Relaxed structures from a DFT study of an O vacancy in a stack of amorphous SiO2 between Mo(110) electrodes with 1.8 more O per nm²

They can include metastable forms and reference structures, such as a clean host or a free molecule. Learned potentials proposed many of the starting structures, and made any amorphous part.

A periodic cell (Mo80O87Si42), relaxed in r2SCAN:
209
Lattice="10.3305 0 0 -0.961 10.8722 0 0.6395 -0.0669 28.3016" pbc="T T T"
Mo 0.241 2.482 0.015
Mo 8.003 3.076 0.042
Mo 5.295 3.769 0.04
Mo 2.774 4.276 0.021
Mo 5.078 6.407 0.014
Mo -0.257 7.742 0.019
Mo 8.188 0.42 0.068
Mo 2.96 1.696 0.102
Mo 2.424 7.177 0.052
Mo 7.33 8.511 0.106
Mo 2.081 9.814 0.085
Mo -0.445 10.718 0.053
Mo 7.707 5.797 0.15
Mo 9.372 1.369 2.211
Mo 6.737 2.074 2.206
Mo 4.146 2.721 2.23
Mo 1.451 3.421 2.217
Mo 9.147 4.086 2.24
Mo 6.512 4.778 2.21
Mo 3.866 5.457 2.179
Mo 1.204 6.132 2.233
Mo 8.916 6.801 2.212
Mo 6.221 7.509 2.182
Mo 3.627 8.158 2.21
Mo 0.977 8.871 2.191
Mo 8.68 9.519 2.176
Mo 6.011 10.249 2.187
Mo 3.427 10.853 2.157
Mo 1.687 0.723 2.267
Mo 8.193 0.366 4.43
Mo 5.556 1.032 4.438
Mo 2.901 1.699 4.443
Mo 7.96 3.071 4.445
Mo 2.665 4.427 4.444
Mo 7.705 5.793 4.443
Mo 5.053 6.466 4.437
Mo 2.427 7.152 4.433
Mo -0.219 7.834 4.44
Mo 7.466 8.519 4.42
Mo 4.831 9.183 4.417
Mo 2.185 9.87 4.441
Mo -0.469 10.565 4.442
Mo 0.248 2.42 4.474
Mo 5.307 3.747 4.46
Mo 0.023 5.126 4.477
Mo 4.376 0.015 6.616
Mo 6.279 7.507 6.618
Mo 1.006 8.863 6.637
Mo 1.685 0.725 6.695
Mo 9.39 1.386 6.727
Mo 6.741 2.056 6.705
Mo 4.09 2.741 6.699
Mo 1.459 3.417 6.687
Mo 9.136 4.112 6.713
Mo 6.505 4.752 6.66
Mo 3.842 5.466 6.675
Mo 1.221 6.126 6.72
Mo 8.896 6.845 6.676
Mo 3.632 8.151 6.677
Mo 8.684 9.55 6.697
Mo 6.043 10.191 6.657
Mo 5.581 0.987 8.757
Mo 2.968 1.619 8.784
Mo -0.022 5.081 8.825
Mo 7.702 5.914 8.79
Mo 5.147 6.451 8.753
Mo 4.841 9.251 8.766
Mo 2.184 9.886 8.758
Mo 8.249 0.444 8.858
Mo 0.18 2.53 8.941
Mo 7.847 3.07 8.912
Mo 2.494 7.256 8.937
Mo -0.242 7.878 8.852
Mo -0.403 10.391 8.909
Mo 5.24 3.902 8.957
Mo 2.6 4.336 8.966
Mo 7.36 8.566 8.965
O 1.858 2.704 10.045
O 9.354 6.281 10.325
O 9.847 0.714 10.386
O 4.112 6.934 10.528
O 6.5 3.246 10.605
Si 1.203 8.772 10.823
Si 4.271 5.327 10.933
O 7.073 8.461 10.892
O 2.698 4.987 11.368
Si 9.805 6.544 11.902
O 0.691 7.621 11.886
O 1.751 9.881 11.898
Si 9.806 0.637 12.032
Si 6.558 3.964 12.07
O 5.296 4.982 12.198
O 8.125 4.507 12.325
Si 7.614 8.614 12.394
O 0.249 5.198 12.46
O 8.345 10.064 12.516
O 8.962 1.905 12.561
O 0.922 0.822 12.667
Si 1.791 4.72 12.685
O 8.6 7.326 12.695
O 4.052 9.909 13.025
O 1.941 3.166 13.079
O 6.764 2.934 13.35
Si 8.405 3.2 13.345
Si 2.468 10.137 13.308
O 6.417 8.695 13.49
Si 1.779 1.687 13.704
O 3.13 0.794 13.841
O 2.43 5.567 13.888
Si 5.143 9.443 14.132
O 2.007 9.09 14.48
O 9.28 3.503 14.676
O 5.493 10.832 14.9
O 1.025 1.911 15.137
O 4.422 8.397 15.139
O 5.453 2.503 15.53
Si 2.446 5.353 15.487
Si 2.884 8.37 15.657
Si 0.152 3.145 15.76
Si 6.283 1.159 15.946
O 1.15 4.439 15.942
O 3.856 4.65 15.87
O 2.379 6.875 16.047
O 7.786 1.582 16.336
Si 5.026 3.736 16.499
O 6.392 4.551 16.95
O 2.79 9.255 17.004
O 9.847 2.686 17.207
O 5.56 0.666 17.311
O 5.305 6.854 17.433
Si 8.724 1.551 17.64
O 9.386 0.091 17.806
O 4.386 3.056 17.826
O 0.364 9.739 17.753
Si 6.52 5.82 17.986
O 3.117 0.788 18.1
Si 1.903 10.058 18.071
Si 4.547 1.517 18.266
Si 9.352 9.94 18.62
O 8.641 8.478 18.715
Si 4.443 6.64 18.833
O 2.869 6.165 18.851
O 7.834 1.732 19.015
O 0.065 6.477 18.988
Si 8.771 6.883 19.036
O 5.588 5.553 19.369
O 4.574 8.033 19.601
O 2.292 9.599 19.55
O 5.232 1.501 19.73
Si 1.504 6.25 19.791
Si 6.76 1.079 20.08
O 9.743 10.589 20.062
O 5.804 10.325 20.157
O 8.311 6.682 20.577
O 1.366 4.887 20.659
Si 5.123 8.985 20.767
O 1.809 7.425 20.862
Si 2.264 8.972 21.022
O 7.095 1.632 21.554
O 6.299 8.228 21.572
O 3.758 9.216 21.651
Si -0.263 10.493 21.654
Si 7.361 7.026 21.828
O 1.111 9.677 21.901
Si 1.244 4.358 22.177
O 10.243 3.429 22.334
O 6.567 5.711 22.266
O 8.735 9.789 22.253
O 0.938 1.027 22.415
O 2.488 3.364 22.591
Si 7.392 1.53 23.123
O 8.262 7.437 23.112
Si 10.336 2.068 23.234
O 4.858 4.172 23.227
O 1.24 5.599 23.229
O 8.952 1.253 23.4
Si 5.757 5.44 23.619
Si 8.404 8.965 23.602
O 7.174 2.973 23.784
Si 3.527 3.513 23.823
O 6.477 0.436 23.887
O 4.831 6.674 24.063
O 9.734 9.166 24.515
O 7.077 9.344 24.456
O 3.952 2.234 24.728
O 0.485 2.538 24.719
O 4.362 9.083 24.736
Si 1.737 5.646 24.793
O 2.915 4.545 24.902
O 6.75 5.181 24.898
Si 5.668 10.049 24.9
O 2.434 7.121 25.049
Si 7.209 3.669 25.221
Si 4.026 7.549 25.15
O 0.436 5.072 25.647
O 8.643 3.511 25.967
Si 10.365 3.451 26.035
Si 9.836 9.228 26.103
O 6.068 2.963 26.166
Si 4.451 2.353 26.306
O 5.706 10.456 26.477
O 4.588 7.379 26.703
O 9.064 10.51 26.75
O 9.234 7.854 26.763
O 0.992 9.34 26.81
O 2.423 5.55 27.223
Mo 5.469 9.075 28.147
Mo 6.163 0.844 28.226
Mo 0.73 5.107 28.282

A periodic cell (Mo80O87Si42), relaxed in r2SCAN:
209
Lattice="10.3305 0 0 -0.961 10.8722 0 0.6395 -0.0669 28.3016" pbc="T T T"
Mo 0.238 2.47 0.002
Mo 5.113 6.455 0.034
Mo -0.458 10.702 0.048
Mo 8.163 0.483 0.131
Mo 2.95 1.73 0.105
Mo 7.998 3.119 0.053
Mo 5.316 3.786 0.06
Mo 2.775 4.31 0.05
Mo 7.739 5.89 0.107
Mo 2.448 7.211 0.061
Mo -0.1 7.792 0.081
Mo 7.372 8.57 0.052
Mo 2.104 9.879 0.161
Mo 4.385 0.012 2.176
Mo 9.374 1.401 2.22
Mo 6.733 2.115 2.237
Mo 4.144 2.747 2.247
Mo 1.45 3.441 2.226
Mo 9.145 4.121 2.236
Mo 6.516 4.806 2.226
Mo 3.875 5.48 2.191
Mo 8.911 6.826 2.207
Mo 6.235 7.533 2.19
Mo 3.633 8.182 2.231
Mo 0.985 8.888 2.238
Mo 8.685 9.542 2.186
Mo 6.018 10.268 2.195
Mo 1.675 0.744 2.272
Mo 1.216 6.147 2.253
Mo 8.195 0.394 4.445
Mo 5.059 6.5 4.448
Mo 7.469 8.546 4.433
Mo 4.831 9.215 4.438
Mo 5.561 1.065 4.455
Mo 2.906 1.728 4.458
Mo 0.252 2.448 4.486
Mo 7.968 3.102 4.455
Mo 5.309 3.785 4.472
Mo 2.672 4.453 4.456
Mo 0.024 5.156 4.482
Mo 7.711 5.823 4.45
Mo 2.437 7.174 4.453
Mo -0.216 7.864 4.455
Mo 2.191 9.898 4.462
Mo -0.466 10.599 4.464
Mo 4.374 0.042 6.634
Mo 6.28 7.533 6.631
Mo 1.683 0.75 6.711
Mo 9.387 1.418 6.741
Mo 6.739 2.085 6.714
Mo 4.088 2.766 6.715
Mo 1.458 3.445 6.699
Mo 9.137 4.14 6.724
Mo 6.505 4.778 6.673
Mo 3.844 5.492 6.693
Mo 1.222 6.153 6.729
Mo 8.896 6.87 6.686
Mo 3.636 8.178 6.691
Mo 1.008 8.887 6.653
Mo 8.684 9.577 6.712
Mo 6.047 10.22 6.676
Mo 5.584 1.016 8.774
Mo 2.971 1.649 8.798
Mo -0.025 5.112 8.838
Mo 7.704 5.942 8.799
Mo 5.143 6.477 8.767
Mo 4.842 9.275 8.78
Mo 2.189 9.915 8.773
Mo 8.245 0.487 8.869
Mo 7.852 3.092 8.929
Mo -0.243 7.906 8.865
Mo -0.402 10.42 8.918
Mo 0.185 2.561 8.951
Mo 5.24 3.933 8.974
Mo 2.604 4.366 8.977
Mo 2.49 7.284 8.956
Mo 7.363 8.587 8.974
O 1.86 2.734 10.058
O 9.348 6.31 10.338
O 9.843 0.731 10.398
O 4.113 6.96 10.547
O 6.501 3.278 10.62
Si 1.199 8.776 10.836
Si 4.269 5.352 10.947
O 7.063 8.497 10.902
O 2.693 5.015 11.379
Si 9.793 6.569 11.917
O 0.677 7.649 11.917
O 1.751 9.903 11.891
Si 9.799 0.657 12.043
Si 6.552 3.989 12.087
O 5.29 5.006 12.217
O 8.117 4.532 12.347
Si 7.601 8.638 12.405
O 0.239 5.219 12.464
O 8.335 10.086 12.533
O 8.96 1.927 12.572
O 0.916 0.836 12.678
Si 1.781 4.742 12.69
O 8.582 7.346 12.705
O 4.045 9.931 13.03
O 1.928 3.186 13.081
Si 2.461 10.161 13.305
O 6.758 2.952 13.362
Si 8.399 3.218 13.359
O 6.406 8.716 13.504
Si 1.772 1.708 13.709
O 3.126 0.818 13.84
O 2.415 5.586 13.897
Si 5.131 9.464 14.142
O 1.993 9.115 14.478
O 9.271 3.519 14.692
O 6.439 -0.021 14.914
O 1.024 1.931 15.145
O 4.402 8.421 15.147
O 5.431 2.518 15.535
Si 2.43 5.376 15.496
Si 2.863 8.396 15.659
Si 0.146 3.16 15.773
O 3.843 4.677 15.878
Si 6.266 1.179 15.957
O 1.139 4.458 15.956
O 2.36 6.9 16.051
O 7.768 1.606 16.349
Si 5.006 3.753 16.502
O 6.378 4.557 16.955
O 2.762 9.282 17.006
O 9.84 2.694 17.218
O 5.542 0.69 17.323
O 5.294 6.862 17.414
Si 8.705 1.573 17.654
O 9.349 0.106 17.837
O 4.363 3.078 17.83
O 0.334 9.777 17.753
Si 6.507 5.834 17.98
O 3.099 0.809 18.118
Si 1.876 10.081 18.076
Si 4.527 1.541 18.276
Si 9.326 9.95 18.632
O 8.629 8.481 18.704
O 2.858 6.177 18.848
Si 4.427 6.667 18.816
O 7.815 1.772 19.027
O 0.055 6.48 18.99
Si 8.76 6.886 19.023
O 5.577 5.592 19.369
O 4.546 8.077 19.556
O 2.246 9.608 19.555
O 5.212 1.536 19.741
Si 1.495 6.255 19.794
Si 6.74 1.112 20.087
O 5.784 10.357 20.147
O 9.713 10.572 20.087
O 8.287 6.672 20.558
O 1.367 4.892 20.667
Si 5.101 9.012 20.735
O 1.8 7.428 20.866
Si 2.244 8.978 21.026
O 6.279 8.242 21.521
O 7.072 1.649 21.568
O 3.744 9.229 21.635
Si -0.28 10.484 21.678
Si 7.312 7.019 21.787
O 1.096 9.67 21.921
Si 1.241 4.357 22.185
O 6.492 5.721 22.221
O 10.238 3.427 22.325
O 8.727 9.782 22.294
O 0.922 1.022 22.429
O 2.486 3.365 22.604
Si 7.373 1.549 23.136
O 8.192 7.415 23.089
Si 10.316 2.071 23.235
O 1.225 5.592 23.245
O 4.852 4.178 23.259
O 8.933 1.254 23.402
Si 5.738 5.466 23.611
Si 8.331 8.931 23.603
O 7.183 2.997 23.791
Si 3.521 3.511 23.842
O 6.447 0.467 23.906
O 4.814 6.697 24.072
O 6.999 9.327 24.43
O 9.623 9.051 24.578
O 3.949 2.233 24.745
O 0.459 2.551 24.718
O 4.305 9.108 24.743
Si 1.73 5.645 24.808
O 2.905 4.543 24.918
O 6.777 5.233 24.858
Si 5.617 10.065 24.904
O 2.416 7.124 25.058
Si 7.21 3.721 25.214
Si 4.003 7.567 25.161
O 0.44 5.078 25.678
Si 10.356 3.454 26.047
O 8.634 3.554 25.979
O 6.044 3.063 26.155
Si 9.743 8.997 26.156
Si 4.469 2.369 26.318
O 5.686 10.459 26.482
O 4.577 7.408 26.712
O 9.256 7.578 26.835
O 0.888 9.285 26.784
O 8.798 10.094 26.944
O 2.449 5.568 27.233
Mo 6.149 0.878 28.236
Mo 5.487 9.108 28.158
Mo 0.756 5.093 28.288

A periodic cell (Mo80O87Si42), relaxed in HSE06:
209
Lattice="10.3305 0 0 -0.961 10.8722 0 0.6395 -0.0669 28.3016" pbc="T T T"
Mo 0.236 2.448 0.022
Mo 0.139 5.134 0
Mo 2.97 1.742 0.128
Mo 8.016 3.103 0.074
Mo 5.333 3.766 0.09
Mo 2.772 4.303 0.102
Mo 7.763 5.881 0.125
Mo 5.117 6.444 0.076
Mo 2.453 7.178 0.086
Mo -0.068 7.792 0.118
Mo 7.368 8.558 0.084
Mo -0.442 10.65 0.064
Mo 8.173 0.441 0.156
Mo 2.114 9.868 0.218
Mo 9.383 1.375 2.208
Mo 6.742 2.088 2.234
Mo 1.457 3.417 2.222
Mo 9.152 4.092 2.233
Mo 6.53 4.778 2.228
Mo 3.886 5.458 2.19
Mo 8.916 6.795 2.205
Mo 6.241 7.503 2.193
Mo 3.639 8.155 2.237
Mo 0.991 8.861 2.24
Mo 8.691 9.521 2.191
Mo 6.035 10.247 2.21
Mo 3.437 10.852 2.166
Mo 1.674 0.721 2.27
Mo 4.16 2.723 2.251
Mo 1.226 6.118 2.256
Mo 8.202 0.369 4.426
Mo 5.577 1.044 4.446
Mo 2.918 1.702 4.433
Mo 7.985 3.077 4.436
Mo 5.32 3.763 4.446
Mo 2.682 4.429 4.438
Mo 7.721 5.796 4.435
Mo 5.067 6.48 4.441
Mo 2.446 7.151 4.435
Mo -0.207 7.839 4.441
Mo 7.479 8.521 4.425
Mo 4.839 9.193 4.42
Mo -0.459 10.577 4.443
Mo 0.256 2.428 4.469
Mo 0.033 5.136 4.464
Mo 2.2 9.877 4.451
Mo 4.382 0.02 6.598
Mo 6.522 4.75 6.646
Mo 3.853 5.466 6.645
Mo 6.28 7.503 6.586
Mo 1.011 8.865 6.615
Mo 1.689 0.729 6.673
Mo 9.4 1.4 6.706
Mo 6.737 2.061 6.675
Mo 4.091 2.739 6.678
Mo 1.469 3.423 6.662
Mo 9.141 4.118 6.699
Mo 1.231 6.128 6.697
Mo 8.901 6.848 6.659
Mo 3.643 8.158 6.666
Mo 8.686 9.553 6.684
Mo 6.061 10.187 6.662
Mo 5.571 0.971 8.696
Mo 2.968 1.629 8.732
Mo 7.707 5.965 8.732
Mo 5.135 6.442 8.706
Mo 4.836 9.246 8.716
Mo 2.174 9.876 8.704
Mo 8.245 0.519 8.809
Mo -0.02 5.097 8.783
Mo -0.235 7.901 8.804
Mo 0.203 2.561 8.879
Mo 7.87 3.006 8.901
Mo 5.239 3.926 8.919
Mo 2.636 4.336 8.915
Mo 2.509 7.262 8.885
Mo 7.374 8.514 8.943
Mo -0.389 10.397 8.865
O 1.869 2.731 9.973
O 9.84 0.695 10.341
O 9.358 6.294 10.267
O 6.557 3.345 10.541
O 4.101 6.932 10.469
O 7.085 8.561 10.843
Si 1.226 8.821 10.785
Si 4.273 5.331 10.888
O 2.707 4.984 11.335
Si 9.803 6.583 11.841
O 0.679 7.661 11.813
O 1.765 9.89 11.896
Si 9.798 0.664 11.987
Si 6.578 4.014 12.027
O 5.304 5.012 12.153
O 8.13 4.558 12.329
O 0.256 5.245 12.405
Si 7.604 8.662 12.359
O 8.987 1.963 12.494
O 8.308 10.118 12.516
O 0.914 0.831 12.627
Si 1.784 4.736 12.642
O 8.594 7.372 12.623
O 1.902 3.18 13.037
O 4.05 9.952 13.037
O 6.769 2.949 13.277
Si 8.406 3.226 13.31
Si 2.465 10.162 13.305
O 6.399 8.706 13.449
Si 1.755 1.703 13.667
O 3.108 0.819 13.822
O 2.42 5.566 13.854
Si 5.148 9.465 14.123
O 2.012 9.118 14.481
O 9.259 3.502 14.662
O 6.491 -0.031 14.894
O 1.005 1.923 15.1
O 4.422 8.431 15.138
O 5.503 2.516 15.507
Si 2.443 5.351 15.45
Si 2.883 8.382 15.648
Si 0.14 3.15 15.74
O 3.855 4.642 15.818
Si 6.303 1.162 15.943
O 1.146 4.441 15.911
O 2.391 6.874 16.007
O 7.798 1.559 16.372
Si 5.028 3.743 16.46
O 6.378 4.567 16.934
O 2.762 9.237 17.012
O 9.851 2.689 17.195
O 5.54 0.673 17.282
O 5.298 6.861 17.426
Si 8.736 1.56 17.671
O 4.366 3.059 17.77
O 0.357 9.74 17.8
O 9.401 0.108 17.875
Si 6.508 5.828 17.975
O 3.112 0.79 18.084
Si 1.901 10.061 18.081
Si 4.535 1.531 18.233
O 8.644 8.465 18.731
Si 9.35 9.931 18.671
Si 4.43 6.649 18.822
O 2.859 6.173 18.858
O 7.84 1.759 19.043
O 0.048 6.443 19.004
Si 8.759 6.866 19.025
O 5.575 5.565 19.352
O 4.561 8.05 19.573
O 2.299 9.636 19.568
O 5.224 1.549 19.693
Si 1.497 6.249 19.802
Si 6.736 1.115 20.084
O 5.767 10.361 20.137
O 9.725 10.542 20.13
O 8.266 6.63 20.548
O 1.399 4.904 20.701
Si 5.113 9.007 20.732
O 1.783 7.449 20.846
Si 2.268 8.982 21.026
O 6.316 8.264 21.503
O 7.014 1.642 21.579
O 3.766 9.204 21.645
Si -0.247 10.473 21.715
Si 7.301 7.008 21.773
O 1.142 9.682 21.938
Si 1.275 4.353 22.211
O 6.438 5.743 22.215
O 10.274 3.423 22.329
O 8.788 9.754 22.359
O 0.947 1.015 22.457
O 2.517 3.36 22.628
Si 7.365 1.527 23.137
O 8.189 7.381 23.072
Si 10.321 2.067 23.233
O 8.935 1.251 23.33
O 4.877 4.162 23.305
O 1.252 5.571 23.289
Si 5.755 5.458 23.634
Si 8.342 8.878 23.628
O 7.182 2.947 23.845
O 6.477 0.427 23.922
Si 3.544 3.489 23.872
O 4.835 6.663 24.151
O 7.013 9.289 24.45
O 9.609 8.928 24.634
O 0.419 2.533 24.731
O 3.97 2.205 24.765
O 6.841 5.225 24.834
O 4.324 9.08 24.774
Si 1.752 5.61 24.853
Si 5.638 10.034 24.929
O 2.918 4.502 24.956
O 2.439 7.089 25.106
Si 7.214 3.713 25.243
Si 4.015 7.549 25.211
O 0.457 5.048 25.719
O 8.628 3.538 26.026
Si 10.351 3.425 26.076
O 6.013 3.126 26.183
Si 9.723 8.914 26.207
Si 4.482 2.337 26.339
O 5.704 10.425 26.507
O 4.58 7.422 26.773
O 0.868 9.21 26.81
O 9.233 7.511 26.922
O 8.801 10.033 26.992
O 2.46 5.541 27.265
Mo 5.532 9.084 28.168
Mo 6.152 0.844 28.279

A periodic cell (Mo80O88Si42), relaxed in HSE06:
210
Lattice="10.3305 0 0 -0.961 10.8722 0 0.6395 -0.0669 28.3016" pbc="T T T"
Mo 0.233 2.468 0.043
Mo 0.132 5.16 0.001
Mo 2.965 1.767 0.136
Mo 8.009 3.124 0.084
Mo 5.329 3.791 0.099
Mo 2.77 4.325 0.107
Mo 7.751 5.902 0.135
Mo 5.113 6.471 0.08
Mo 2.443 7.202 0.091
Mo -0.083 7.809 0.121
Mo 7.368 8.581 0.083
Mo -0.448 10.68 0.076
Mo 8.165 0.466 0.164
Mo 2.104 9.889 0.222
Mo 4.391 0.004 2.173
Mo 9.373 1.398 2.218
Mo 6.733 2.112 2.242
Mo 1.449 3.442 2.229
Mo 9.145 4.117 2.241
Mo 6.521 4.803 2.233
Mo 3.878 5.483 2.196
Mo 8.909 6.82 2.21
Mo 6.234 7.529 2.196
Mo 3.631 8.18 2.239
Mo 0.983 8.886 2.244
Mo 8.683 9.543 2.197
Mo 6.027 10.269 2.216
Mo 1.668 0.743 2.279
Mo 4.151 2.746 2.258
Mo 1.219 6.143 2.259
Mo 8.19 0.392 4.432
Mo 2.906 1.724 4.439
Mo 7.972 3.098 4.441
Mo 2.67 4.452 4.442
Mo 7.709 5.819 4.439
Mo 5.055 6.503 4.444
Mo 2.433 7.173 4.438
Mo -0.219 7.86 4.445
Mo 7.467 8.543 4.43
Mo 4.827 9.215 4.425
Mo -0.47 10.598 4.449
Mo 5.564 1.065 4.451
Mo 0.245 2.451 4.475
Mo 5.308 3.785 4.451
Mo 0.021 5.158 4.469
Mo 2.188 9.899 4.455
Mo 4.369 0.042 6.603
Mo 6.507 4.773 6.647
Mo 3.838 5.488 6.646
Mo 6.265 7.526 6.592
Mo 0.996 8.886 6.619
Mo 1.675 0.749 6.678
Mo 9.385 1.421 6.712
Mo 6.723 2.083 6.682
Mo 4.077 2.76 6.682
Mo 1.454 3.443 6.667
Mo 9.127 4.139 6.701
Mo 1.217 6.149 6.7
Mo 8.887 6.869 6.661
Mo 3.627 8.179 6.67
Mo 8.671 9.574 6.685
Mo 6.045 10.209 6.665
Mo 5.556 0.989 8.704
Mo 2.949 1.646 8.736
Mo 7.688 5.978 8.734
Mo 5.12 6.462 8.707
Mo 4.819 9.27 8.72
Mo 2.157 9.894 8.709
Mo 8.229 0.532 8.813
Mo -0.038 5.114 8.784
Mo -0.255 7.922 8.803
Mo 0.183 2.583 8.881
Mo 7.848 3.029 8.903
Mo 5.217 3.946 8.916
Mo 2.619 4.354 8.919
Mo 2.492 7.282 8.889
Mo 7.357 8.536 8.944
Mo -0.41 10.413 8.871
O 1.848 2.748 9.976
O 9.334 6.307 10.261
O 9.797 0.686 10.35
O 6.5 3.323 10.54
O 4.08 6.952 10.47
O 7.069 8.567 10.844
Si 1.201 8.829 10.788
Si 4.247 5.351 10.883
O 2.68 5.002 11.328
Si 9.778 6.585 11.836
O 0.645 7.673 11.817
O 1.741 9.903 11.895
Si 9.758 0.649 11.996
Si 6.53 4.007 12.02
O 5.274 5.025 12.148
O 8.094 4.519 12.303
O 0.223 5.24 12.383
Si 7.584 8.649 12.363
O 8.897 1.908 12.517
O 8.318 10.087 12.534
O 0.876 0.869 12.61
Si 1.754 4.747 12.631
O 8.559 7.348 12.624
O 1.894 3.196 13.042
O 4.025 9.972 13.06
O 6.698 2.958 13.287
Si 8.34 3.199 13.306
Si 2.432 10.165 13.31
O 6.37 8.695 13.44
Si 1.721 1.718 13.666
O 3.058 0.814 13.834
O 2.365 5.597 13.843
Si 5.116 9.435 14.13
O 1.974 9.096 14.462
O 9.194 3.49 14.648
O 5.513 10.769 14.962
O 0.961 1.943 15.092
O 4.378 8.372 15.105
Si 2.37 5.348 15.434
O 5.381 2.396 15.496
Si 2.844 8.358 15.628
Si 0.079 3.164 15.722
O 3.742 4.559 15.787
O 1.056 4.47 15.883
Si 6.257 1.108 15.982
O 2.348 6.86 16.02
O 7.74 1.577 16.388
Si 4.902 3.643 16.418
O 6.25 4.477 16.841
O 2.741 9.254 16.967
O 9.809 2.713 17.182
O 5.536 0.643 17.355
O 5.216 6.811 17.374
Si 8.698 1.601 17.675
O 4.279 2.997 17.766
O 0.328 9.834 17.754
O 9.36 0.153 17.913
Si 6.377 5.725 17.86
O 7.93 6.178 18.075
Si 1.883 10.007 18.088
O 3.139 0.714 18.262
Si 4.533 1.505 18.305
Si 9.373 10.03 18.702
Si 4.446 6.666 18.83
O 2.885 6.213 18.934
O 8.72 8.561 18.869
O 7.833 1.842 19.054
O 0.166 6.572 19.13
Si 8.904 6.978 19.137
O 5.562 5.528 19.299
O 4.678 8.071 19.55
O 2.209 9.365 19.511
O 5.249 1.6 19.747
Si 1.577 6.276 19.93
Si 6.768 1.167 20.106
O 5.828 10.411 20.122
O 9.792 10.677 20.137
O 8.318 6.674 20.606
O 1.418 4.889 20.746
Si 5.178 9.054 20.711
O 1.933 7.38 21.061
Si 2.306 8.955 21.053
O 6.352 8.315 21.527
O 7.068 1.67 21.604
O 3.812 9.296 21.582
Si -0.206 10.516 21.721
Si 7.334 7.055 21.808
O 1.18 9.71 21.914
O 6.452 5.791 22.223
Si 1.285 4.345 22.258
O 8.824 9.767 22.326
O 10.286 3.412 22.369
O 0.984 1.018 22.534
O 2.535 3.361 22.664
O 8.199 7.426 23.122
Si 7.39 1.553 23.166
Si 10.338 2.066 23.286
O 4.897 4.188 23.314
O 1.251 5.56 23.335
O 8.953 1.246 23.384
Si 5.77 5.491 23.639
Si 8.364 8.94 23.629
O 6.47 0.473 23.94
O 7.219 2.983 23.857
Si 3.571 3.509 23.895
O 4.843 6.691 24.157
O 7.031 9.358 24.444
O 9.629 9.023 24.635
O 3.997 2.224 24.783
O 0.432 2.549 24.778
O 6.856 5.261 24.84
O 4.339 9.105 24.771
Si 1.771 5.624 24.892
Si 5.644 10.071 24.935
O 2.947 4.524 24.981
O 2.45 7.112 25.116
Si 4.026 7.577 25.217
Si 7.226 3.75 25.254
O 0.47 5.068 25.759
O 8.633 3.573 26.048
Si 10.354 3.448 26.11
O 6.021 3.167 26.19
Si 9.735 8.965 26.208
Si 4.502 2.363 26.358
O 5.704 10.45 26.516
O 4.584 7.452 26.78
O 0.878 9.252 26.824
O 9.242 7.556 26.904
O 8.806 10.071 27.005
O 2.462 5.562 27.268
Mo 5.527 9.107 28.175
Mo 6.146 0.869 28.288
